Relaxed surfaces of BaAl4Ag4 (I422)

Miller indices refer to the conventional cell with roughly a = 9.1 Å, c = 4.9 Å. A slab's termination, or an adsorbate's site, needn't be the most stable one. Unless it was free, the lattice is the bulk crystal's, which may come from another functional.

A (100) slab (24 Ag, 24 Al and 6 Ba atoms), relaxed in r2SCAN with the first 20 atoms held:
54
Lattice="9.0294 0 0 0 9.5693 0 0 0 29.3442" pbc="T T F"
Ba 4.515 2.392 12.415
Ba 4.515 7.177 12.415
Al 8.075 1.196 13.37
Al 0.955 3.588 13.37
Al 8.075 5.981 13.37
Al 0.955 8.373 13.37
Ag 1.689 1.196 14.104
Ag 7.34 3.588 14.104
Ag 1.689 5.981 14.104
Ag 7.34 8.373 14.104
Ag 6.204 1.196 15.24
Ag 2.826 3.588 15.24
Ag 6.204 5.981 15.24
Ag 2.826 8.373 15.24
Al 3.56 1.196 15.975
Al 5.47 3.588 15.975
Al 3.56 5.981 15.975
Al 5.47 8.373 15.975
Ba 0 0 16.929
Ba 0 4.785 16.929
Ba 9.024 2.338 8.126
Al 5.337 1.144 8.979
Al 3.696 3.632 8.987
Al 5.27 5.916 9.05
Al 3.759 8.429 9.045
Ag 2.722 6.022 9.512
Ag 6.307 8.324 9.511
Ag 2.804 1.227 9.583
Ag 6.233 3.548 9.579
Ag 7.406 5.905 10.613
Ag 1.615 8.441 10.604
Ag 7.338 1.097 10.739
Ag 1.684 3.678 10.727
Al 0.952 1.243 11.479
Al 8.082 3.533 11.47
Al 0.943 6.051 11.458
Al 8.084 8.294 11.461
Al 5.458 1.126 17.887
Al 3.567 3.644 17.874
Al 5.467 5.934 17.866
Al 3.57 8.452 17.884
Ag 6.199 3.499 18.617
Ag 2.823 6.08 18.605
Ag 2.891 1.272 18.732
Ag 6.13 8.305 18.741
Ag 7.237 1.154 19.832
Ag 1.718 3.629 19.765
Ag 7.319 5.95 19.761
Ag 1.792 8.422 19.833
Al 0.756 1.261 20.295
Al 8.274 8.317 20.299
Al 8.21 3.545 20.358
Al 0.823 6.033 20.365
Ba 4.51 4.839 21.218

A (100) slab (12 Ag, 12 Al and 3 Ba atoms), relaxed in r2SCAN with the first 9 atoms held:
27
Lattice="4.7846 0 0 0 9.0294 0 0 0 28.3893" pbc="T T F"
Ba 2.392 4.515 12.415
Al 1.196 0.955 13.37
Al 3.588 8.075 13.37
Ag 3.588 1.689 14.104
Ag 1.196 7.34 14.104
Ag 1.196 2.826 15.24
Ag 3.588 6.204 15.24
Al 3.588 3.56 15.975
Al 1.196 5.47 15.975
Ba 0 0 8.107
Al 1.125 3.699 8.943
Al 3.66 5.33 8.943
Ag 3.51 2.768 9.487
Ag 1.274 6.261 9.487
Ag 1.149 1.702 10.718
Ag 3.635 7.327 10.718
Al 3.55 0.96 11.459
Al 1.235 8.069 11.459
Ba 0 0 16.892
Al 1.167 3.594 17.879
Al 3.618 5.436 17.879
Ag 3.547 2.869 18.674
Ag 1.237 6.16 18.674
Ag 1.162 1.774 19.756
Ag 3.622 7.255 19.756
Al 3.543 0.762 20.254
Al 1.242 8.268 20.254

A (001) slab (40 Ag, 40 Al and 10 Ba atoms), relaxed in r2SCAN with the first 20 atoms held:
90
Lattice="9.0294 0 0 0 18.0589 0 0 0 27.7616" pbc="T T F"
Ba 0 0 12.685
Ba 0 9.029 12.685
Al 3.56 0.955 13.881
Ag 6.204 1.689 13.881
Ag 1.689 2.826 13.881
Al 8.075 3.56 13.881
Al 0.955 5.47 13.881
Ag 7.34 6.204 13.881
Ag 2.826 7.34 13.881
Al 5.47 8.075 13.881
Al 3.56 9.984 13.881
Ag 6.204 10.718 13.881
Ag 1.689 11.855 13.881
Al 8.075 12.589 13.881
Al 0.955 14.499 13.881
Ag 7.34 15.233 13.881
Ag 2.826 16.37 13.881
Al 5.47 17.104 13.881
Ba 4.515 4.515 15.077
Ba 4.515 13.544 15.077
Ba 9.027 18.038 8.018
Al 3.566 0.935 9.1
Ag 6.256 1.636 9.104
Ag 1.627 2.74 9.112
Al 8.075 3.562 9.097
Al 0.937 5.432 9.136
Ag 7.417 6.301 9.117
Ag 2.691 7.436 9.123
Al 5.415 8.063 9.126
Al 3.604 9.982 9.129
Ag 6.341 10.607 9.12
Ag 1.613 11.754 9.111
Al 8.091 12.615 9.125
Al 0.962 14.48 9.087
Ag 7.402 15.297 9.104
Ag 2.786 16.406 9.098
Al 5.479 17.112 9.089
Ba 4.514 4.548 9.812
Ba 4.519 13.499 9.789
Al 5.459 0.939 11.493
Ag 2.864 1.73 11.507
Ag 7.277 2.867 11.509
Al 0.932 3.552 11.497
Al 8.084 5.454 11.496
Ag 1.737 6.157 11.517
Ag 6.148 7.273 11.52
Al 3.557 8.091 11.499
Al 5.47 9.962 11.497
Ag 2.877 10.783 11.518
Ag 7.296 11.896 11.514
Al 0.946 12.602 11.491
Al 8.092 14.502 11.491
Ag 1.746 15.19 11.505
Ag 6.167 16.322 11.504
Al 3.569 17.112 11.49
Ag 2.782 10.677 16.247
Ag 7.392 11.791 16.244
Ag 1.633 15.3 16.242
Ag 6.251 16.417 16.244
Al 5.446 0.963 16.265
Ag 2.762 1.648 16.252
Ag 7.378 2.785 16.255
Al 0.945 3.576 16.268
Al 8.084 5.462 16.272
Ag 1.652 6.252 16.258
Ag 6.261 7.384 16.257
Al 3.578 8.072 16.271
Al 5.461 9.971 16.271
Al 0.956 12.611 16.264
Al 8.072 14.482 16.263
Al 3.57 17.12 16.266
Ba 0.005 9.075 17.973
Ba -0.001 18.025 17.95
Ag 6.142 1.774 18.649
Al 3.576 9.959 18.637
Ag 1.826 11.967 18.641
Al 8.118 12.591 18.633
Al 0.9 14.511 18.635
Ag 7.206 15.137 18.639
Ag 2.902 16.273 18.645
Al 5.452 17.141 18.626
Al 3.56 0.953 18.664
Ag 1.741 2.879 18.658
Al 8.081 3.58 18.661
Al 0.964 5.462 18.672
Ag 7.301 6.168 18.663
Ag 2.887 7.277 18.658
Al 5.477 8.093 18.674
Ag 6.128 10.82 18.65
Ba 4.513 4.536 19.743

A (310) slab (16 Ag, 16 Al and 4 Ba atoms), relaxed in r2SCAN with the first 18 atoms held:
36
Lattice="4.7846 0 0 2.3923 14.2768 0 0 0 26.0136" pbc="T T F"
Al 3.588 8.786 10.755
Ag 1.196 3.215 10.87
Ag 5.981 7.857 11.22
Al 5.981 10.598 11.359
Ba 0 0 11.579
Al 3.588 3.679 11.799
Ag 3.588 6.419 11.939
Ag 3.588 11.062 12.288
Al 1.196 5.491 12.403
Al 1.196 3.075 13.611
Ag 5.981 11.781 13.726
Ag 3.588 2.147 14.075
Al 3.588 4.887 14.215
Ba 4.785 8.566 14.434
Al 3.588 12.245 14.654
Ag 1.196 0.709 14.794
Ag 1.196 5.351 15.143
Al 5.981 14.057 15.258
Ag 3.063 8.58 8.235
Al 3.387 0.351 8.256
Ag 3.399 13.539 8.351
Al 1.132 1.882 8.562
Ba 5.279 5.759 8.693
Al 5.516 9.406 8.806
Ag 5.778 12.085 8.983
Ag 3.524 2.683 9.366
Al 3.371 11.153 9.474
Al 5.764 11.69 16.54
Ag 3.524 5.883 16.648
Ag 3.386 10.757 17.03
Al 3.124 13.437 17.208
Ba 0.494 2.807 17.321
Al 1.132 6.685 17.452
Ag 5.791 9.304 17.662
Al 3.387 8.215 17.758
Ag 5.456 14.263 17.779

A (110) slab (16 Ag, 16 Al and 4 Ba atoms), relaxed in r2SCAN with the first 10 atoms held:
36
Lattice="6.8183 0 0 -3.3576 8.9609 0 0 0 28.5696" pbc="T T F"
Al 2.57 2.24 12.443
Al 0.891 6.721 12.443
Ag 3.409 0 13.481
Ag 1.73 4.48 13.481
Ba -0.839 2.24 14.285
Ba -2.518 6.721 14.285
Ag 2.57 2.24 15.089
Ag 0.891 6.721 15.089
Al 3.409 0 16.127
Al 1.73 4.48 16.127
Ba 0 0 8.091
Ag 3.409 0 8.715
Ag 1.73 4.48 8.88
Al 2.564 2.181 9.677
Al 0.896 6.78 9.677
Ag 4.802 3.083 10.967
Ag -1.341 5.878 10.967
Al 4.668 0.49 11.111
Ag 0.34 1.398 11.145
Al 0.439 3.996 11.139
Al 3.021 4.965 11.139
Ag 3.121 7.563 11.145
Al -1.207 8.471 11.111
Al 1.298 1.788 17.435
Al 2.163 7.173 17.435
Ag 5.634 0.829 17.474
Al 3.855 2.724 17.458
Al -0.394 6.237 17.458
Ag -2.174 8.132 17.474
Ag -0.514 3.649 17.566
Ag 3.975 5.312 17.566
Al 3.409 0 18.909
Al 1.73 4.48 18.895
Ag 2.562 2.24 19.784
Ag 0.898 6.72 19.784
Ba 0 0 20.489

A (210) slab (24 Ag, 24 Al and 6 Ba atoms), relaxed in r2SCAN with the first 21 atoms held:
54
Lattice="4.7846 0 0 0 20.1904 0 0 0 28.4081" pbc="T T F"
Ag 3.588 9.34 11.938
Ba 2.392 6.057 12.185
Ag 3.588 2.774 12.432
Al 1.196 14.871 12.612
Al 1.196 9.668 12.923
Ag 3.588 13.886 12.94
Ag 1.196 12.361 13.449
Al 3.588 16.579 13.466
Al 3.588 11.376 13.777
Ag 1.196 3.283 13.957
Ba 0 0 14.204
Ag 1.196 16.908 14.451
Al 3.588 8.814 14.631
Al 3.588 3.611 14.942
Ag 1.196 7.829 14.959
Ag 3.588 6.304 15.468
Al 1.196 10.522 15.485
Al 1.196 5.319 15.796
Ag 3.588 17.416 15.976
Ba 2.392 14.133 16.223
Ag 3.588 10.851 16.47
Ag 2.987 0.648 8.26
Ba 0.566 18.07 8.397
Al 0.647 1.524 8.698
Ag 3.412 5.729 8.864
Al 1.006 6.823 8.918
Ag 1.009 4.186 9.227
Al 3.535 8.296 9.463
Al 3.387 3.184 9.61
Ag 0.506 14.949 10.097
Ba 2.74 12.159 10.161
Ag 1.136 8.96 10.382
Al 2.946 15.783 10.632
Al 3.677 0.707 10.762
Ag 1.283 19.955 11.006
Al 1.197 2.439 11.342
Ag 3.555 18.33 11.339
Al 1.145 17.45 11.872
Al 0.956 2.78 16.697
Ag 3.354 1.818 17.035
Al 1.15 17.738 17.037
Al 3.09 4.424 17.635
Al 3.329 19.476 17.604
Ag 0.941 0.31 17.654
Ag 1.139 11.159 18.041
Ag 0.635 5.16 18.307
Ba 2.855 8.018 18.267
Al 3.479 16.907 18.705
Al 3.541 11.839 18.946
Ag 1.063 15.933 19.13
Al 1.039 13.305 19.489
Ag 3.451 14.398 19.526
Al 1.508 18.608 19.596
Ag 3.942 19.165 20.145

A (112) slab (20 Ag, 20 Al and 5 Ba atoms), relaxed in r2SCAN with the first 13 atoms held:
45
Lattice="6.8183 0 0 0 12.7696 0 0 0 26.437" pbc="T T F"
Al 4.674 9.577 11.452
Ag 5.646 3.192 11.816
Ag 0.333 9.577 12.38
Al 1.305 3.192 12.745
Ag 2.57 0.804 13.219
Ag 2.57 5.581 13.219
Ba 5.979 6.385 13.219
Al 2.57 8.227 13.219
Al 2.57 10.928 13.219
Al 3.834 3.192 13.692
Ag 4.806 9.577 14.057
Ag 6.312 3.192 14.621
Al 0.466 9.577 14.985
Ag 2.124 9.856 8.096
Al 2.965 3.291 8.397
Ba 0.855 6.403 8.458
Ag 4.109 0.851 8.721
Al 4.392 10.963 8.749
Ag 4.293 5.644 8.758
Al 4.253 8.262 8.752
Al 5.458 3.254 9.234
Ag 6.515 9.509 9.518
Ag 1.09 3.309 10.116
Ba 0.145 0.019 10.583
Al 2.131 9.552 10.584
Al 3.389 1.886 10.992
Al 3.388 4.57 10.984
Ag 3.332 7.196 10.975
Ag 3.482 11.972 11.019
Al 1.75 1.886 15.445
Ag 1.657 11.972 15.418
Al 1.752 4.57 15.453
Ag 1.807 7.196 15.462
Ba 4.994 0.019 15.854
Al 3.008 9.552 15.853
Ag 4.049 3.309 16.321
Ag 5.442 9.509 16.919
Al 6.5 3.254 17.203
Ag 1.03 0.851 17.716
Ag 0.846 5.644 17.679
Al 0.887 8.262 17.685
Al 0.747 10.963 17.688
Al 2.174 3.291 18.04
Ba 4.284 6.403 17.979
Ag 3.015 9.856 18.341
